Relaxed point defects in ScSmO3 (Ibca)

Each is one defect in a periodic cell, named by the atoms that it adds and removes. Nearby atoms may have rearranged, and its site needn't be the most stable one. Unless it was free, the lattice is the bulk crystal's, which may come from another functional.

Sc in place of one O atom (O47Sc17Sm16, charge +2, atomic moments summing to 0.7 μB), loosely relaxed in r2SCAN:
80
Lattice="-10.3075 0 0 0 -10.3645 0 0 0 10.5318" pbc="T T T"
Sm -5.155 -7.701 0.341
Sm -10.268 -2.573 0.314
O -6.753 -9.036 1.224
O -8.397 -3.767 1.18
O -9.149 -6.469 1.336
O -3.468 -6.459 1.29
O -1.572 -1.263 1.255
O -1.106 -8.8 1.36
O -3.898 -3.55 1.36
O -6.267 -1.483 1.366
O -3.945 -9.232 1.716
O -1.176 -4.036 1.673
O -9.098 -1.018 1.654
Sc -7.536 -5.208 2.487
Sc -0.421 -10.357 2.62
Sc -2.596 -7.834 2.639
Sc -4.467 -5.149 2.636
Sc -2.54 -2.533 2.606
Sc -7.82 -2.286 2.553
Sc -5.439 -0.019 2.61
Sc -7.773 -8.103 2.694
Sc -10.236 -5.218 2.655
O -3.92 -1.127 3.53
O -9.124 -9.365 3.606
O -1.23 -6.353 3.583
O -6.185 -4.404 3.687
O -9.072 -3.796 3.79
O -6.276 -8.924 3.882
O -3.964 -6.783 3.902
O -8.53 -6.53 3.936
O -1.069 -1.551 3.885
O -1.608 -9.102 3.983
O -3.382 -3.888 3.976
O -6.755 -1.379 4.008
Sm -10.274 -7.816 4.914
Sm -5.104 -2.666 4.889
Sm -7.687 -10.133 5.319
Sm -2.592 -5.547 5.324
Sm -2.556 -0.341 5.273
Sm -7.791 -4.923 5.495
Sm -5.149 -7.807 5.598
Sm -0.005 -2.628 5.603
O -3.515 -9.112 6.546
O -6.767 -6.54 6.547
O -1.625 -3.923 6.548
O -8.692 -1.344 6.515
O -9.168 -8.892 6.608
O -1.137 -6.775 6.603
O -6.264 -3.676 6.588
O -4.016 -1.584 6.605
O -6.332 -9.3 6.98
O -3.959 -6.346 6.992
O -1.179 -1.16 6.969
O -9.14 -4.048 7.075
Sc -7.721 -7.867 7.854
Sc -2.582 -7.816 7.897
Sc -5.476 -5.203 7.873
Sc -0.44 -5.208 7.87
Sc -2.576 -2.595 7.894
Sc -7.706 -2.545 7.879
Sc -9.952 -0.025 7.886
Sc -4.741 -0.033 7.894
O -9.171 -6.413 8.597
O -1.194 -9.26 8.812
O -3.941 -4.079 8.78
O -6.326 -1.143 8.78
O -6.313 -6.743 9.13
O -6.746 -3.887 9.126
O -9.144 -1.53 9.147
O -8.69 -9.074 9.242
O -4.043 -8.813 9.177
O -1.633 -6.484 9.231
O -1.107 -3.64 9.17
O -3.523 -1.31 9.253
Sm -7.872 -5.441 10.129
Sm -0.006 -7.778 10.158
Sm -5.173 -2.652 10.191
Sm -7.662 -0.277 10.433
Sm -2.592 -10.048 10.518
Sm -2.569 -4.852 10.472

Sc in place of one O atom (O47Sc17Sm16, charge +4, atomic moments summing to 0.4 μB), loosely relaxed in r2SCAN:
80
Lattice="-10.3075 0 0 0 -10.3645 0 0 0 10.5318" pbc="T T T"
Sm -0.08 -2.642 0.314
O -8.704 -3.918 1.242
O -1.645 -1.265 1.244
O -0.99 -8.868 1.268
O -3.989 -3.558 1.31
O -6.394 -1.606 1.315
O -4.398 -9.344 1.444
O -9.329 -6.711 1.373
O -6.431 -6.866 1.541
O -3.488 -6.55 1.539
O -1.238 -4.108 1.688
O -9.164 -1.178 1.729
Sc -4.943 -7.728 2.536
Sc -1.918 -7.547 2.463
Sc -8.064 -7.812 2.602
Sc -9.93 -5.085 2.598
Sc -7.797 -2.621 2.602
Sc -2.528 -2.554 2.579
Sc -5.578 -0.296 2.643
Sc -0.356 -0.071 2.597
Sc -4.654 -4.863 2.697
O -6.345 -4.06 3.436
O -3.955 -1.144 3.483
O -9.141 -9.29 3.61
O -1.099 -6.187 3.663
O -6.128 -8.862 3.784
O -1.666 -8.942 3.893
O -9.164 -3.652 3.872
O -1.133 -1.52 3.854
O -8.66 -6.536 4.004
O -4.368 -6.502 4.031
O -3.481 -3.847 3.979
O -6.813 -1.324 3.999
Sm -5.161 -2.586 4.934
Sm -10.297 -7.778 5.03
Sm -7.705 -4.873 5.217
Sm -2.598 -0.274 5.172
Sm -7.711 -10.071 5.307
Sm -2.618 -5.505 5.327
Sm -0.043 -2.645 5.557
Sm -5.162 -7.768 5.792
O -3.46 -9.07 6.517
O -6.817 -6.438 6.548
O -1.653 -3.925 6.54
O -8.722 -1.314 6.477
O -6.327 -3.595 6.603
O -4.011 -1.541 6.563
O -1.143 -6.718 6.661
O -9.191 -8.853 6.765
O -1.249 -1.147 6.872
O -6.368 -9.229 7.027
O -9.118 -4.066 6.955
O -3.942 -6.311 7.053
Sc -7.781 -7.692 7.819
Sc -7.8 -2.658 7.829
Sc -10.081 -0.16 7.761
Sc -4.704 -0.066 7.833
Sc -2.561 -7.764 7.892
Sc -0.398 -5.163 7.9
Sc -5.528 -5.097 7.883
Sc -2.596 -2.623 7.877
O -1.107 -9.328 8.823
O -9.1 -6.251 8.771
O -3.978 -4.03 8.776
O -6.304 -0.97 8.88
O -3.986 -8.844 9.066
O -6.212 -6.563 9.104
O -9.264 -1.504 9.115
O -6.839 -3.838 9.247
O -1.205 -3.693 9.168
O -3.475 -1.262 9.192
O -1.608 -6.537 9.296
O -8.045 -8.726 9.634
Sm -10.206 -7.826 10.033
Sm -5.153 -2.541 10.109
Sm -5.771 -8.337 10.227
Sm -2.606 -10.012 10.507
Sm -7.736 -5.516 10.494
Sm -2.667 -4.966 10.485
Sm -7.858 -0.459 10.502

Sc in place of one O atom (O47Sc17Sm16, charge -2, atomic moments summing to 0.5 μB), loosely relaxed in r2SCAN:
80
Lattice="-10.3075 0 0 0 -10.3645 0 0 0 10.5318" pbc="T T T"
Sm -2.67 -10.07 0.085
Sm -5.195 -7.894 0.149
Sm -7.632 -5.442 0.115
Sm -10.306 -2.554 0.303
O -9.276 -6.633 1.332
O -3.584 -6.495 1.287
O -8.773 -3.894 1.273
O -3.89 -3.489 1.318
O -6.462 -1.836 1.304
O -1.598 -1.271 1.287
O -1.109 -8.805 1.373
O -1.222 -4.087 1.649
O -6.725 -9.131 1.683
O -9.124 -1.065 1.691
O -6.4 -6.507 1.896
O -3.941 -9.125 1.968
Sc -5.385 -0.372 2.432
Sc -4.835 -5.002 2.456
Sc -8.101 -7.764 2.647
Sc -2.427 -7.728 2.597
Sc -10.02 -5.132 2.624
Sc -2.513 -2.652 2.616
Sc -7.812 -2.598 2.62
Sc -0.374 -0.038 2.638
Sc -5.37 -7.956 2.994
O -3.891 -1.308 3.41
O -6.389 -4.059 3.486
O -9.124 -9.284 3.622
O -1.289 -6.282 3.574
O -3.56 -3.949 3.939
O -9.225 -3.66 3.897
O -1.118 -1.524 3.9
O -6.836 -1.329 3.935
O -1.609 -9.071 3.975
O -4.104 -6.783 3.98
O -8.955 -6.414 3.97
Sm -5.182 -2.601 4.882
Sm -0.048 -7.816 4.997
Sm -7.575 -10.012 5.239
Sm -7.706 -4.982 5.177
Sm -2.709 -0.276 5.172
Sm -2.63 -5.482 5.298
Sm -10.273 -2.545 5.612
Sm -5.151 -7.783 5.972
O -1.609 -3.869 6.487
O -8.625 -1.247 6.508
O -3.395 -9.101 6.647
O -1.098 -6.672 6.643
O -6.283 -3.671 6.559
O -4.011 -1.59 6.599
O -9.148 -8.817 6.67
O -6.832 -6.392 6.694
O -9.102 -4.084 6.916
O -1.165 -1.056 6.933
O -3.927 -6.243 7.065
O -6.351 -9.21 7.2
Sc -7.705 -2.599 7.845
Sc -2.564 -2.562 7.833
Sc -2.45 -7.811 7.927
Sc -5.585 -5.125 7.924
Sc -0.324 -5.14 7.887
Sc -9.903 -0.017 7.876
Sc -7.785 -7.728 7.954
Sc -4.734 -0.028 8.005
O -6.341 -1.237 8.649
O -3.944 -4.004 8.726
O -1.139 -9.268 8.837
O -9.102 -6.248 8.848
O -1.12 -3.637 9.137
O -3.853 -8.677 9.151
O -6.332 -6.748 9.207
O -6.846 -3.915 9.177
O -9.118 -1.519 9.155
O -3.377 -1.274 9.182
O -1.589 -6.455 9.263
O -8.612 -9.032 9.354
Sm -5.134 -2.574 10.124
Sm -10.299 -7.759 10.16
Sm -2.636 -4.877 10.456
Sm -7.592 -0.303 10.508

Sc in place of one O atom (O47Sc17Sm16, charge -4, atomic moments summing to 1.6 μB), loosely relaxed in r2SCAN:
80
Lattice="-10.3075 0 0 0 -10.3645 0 0 0 10.5318" pbc="T T T"
Sm -2.704 -10.04 0.095
Sm -7.637 -5.475 0.102
Sm -7.673 -0.172 0.095
Sm -5.285 -7.947 0.166
Sm -10.282 -2.555 0.305
O -9.392 -6.53 1.316
O -3.625 -6.44 1.3
O -8.759 -3.9 1.267
O -3.885 -3.469 1.306
O -6.478 -1.825 1.314
O -1.584 -1.244 1.26
O -1.216 -8.741 1.359
O -1.227 -4.062 1.646
O -9.123 -1.161 1.782
O -6.677 -9.228 1.9
O -6.434 -6.55 1.896
O -3.96 -9.106 1.992
Sc -4.836 -5.001 2.44
Sc -5.367 -0.404 2.447
Sc -8.181 -7.829 2.483
Sc -0.346 -10.338 2.578
Sc -2.474 -7.696 2.597
Sc -10.033 -5.122 2.627
Sc -7.811 -2.623 2.62
Sc -2.49 -2.634 2.609
Sc -5.423 -7.965 3.036
O -3.863 -1.317 3.418
O -6.376 -4.087 3.516
O -9.15 -9.299 3.636
O -1.307 -6.256 3.577
O -8.956 -6.422 3.921
O -3.544 -3.94 3.932
O -9.209 -3.664 3.913
O -1.11 -1.525 3.891
O -6.827 -1.354 3.948
O -1.617 -9.049 3.964
O -4.109 -6.779 3.993
Sm -5.177 -2.606 4.891
Sm -0.036 -7.799 4.972
Sm -7.567 -9.984 5.189
Sm -7.704 -5.019 5.174
Sm -2.691 -0.271 5.162
Sm -2.625 -5.472 5.299
Sm -10.265 -2.547 5.607
Sm -5.113 -7.776 6.009
O -1.6 -3.872 6.496
O -6.304 -3.653 6.548
O -8.628 -1.233 6.501
O -9.12 -8.798 6.59
O -3.982 -1.615 6.594
O -3.35 -9.096 6.656
O -1.089 -6.676 6.652
O -6.816 -6.398 6.697
O -9.11 -4.108 6.913
O -1.181 -1.082 6.923
O -3.91 -6.187 7.053
O -6.328 -9.204 7.2
Sc -2.546 -2.547 7.839
Sc -9.871 -0.011 7.844
Sc -0.305 -5.174 7.908
Sc -5.566 -5.093 7.92
Sc -7.7 -2.562 7.87
Sc -7.732 -7.767 7.984
Sc -2.42 -7.824 7.972
Sc -4.741 -0.031 7.999
O -6.324 -1.223 8.609
O -1.168 -9.279 8.828
O -9.063 -6.304 8.841
O -3.944 -3.99 8.767
O -8.718 -9.193 9.109
O -1.102 -3.655 9.141
O -3.885 -8.671 9.154
O -6.18 -6.626 9.178
O -6.855 -3.893 9.184
O -9.117 -1.54 9.164
O -3.379 -1.266 9.183
O -1.552 -6.475 9.299
Sm -5.174 -2.536 10.14
Sm -10.205 -7.864 10.186
Sm -2.624 -4.887 10.46
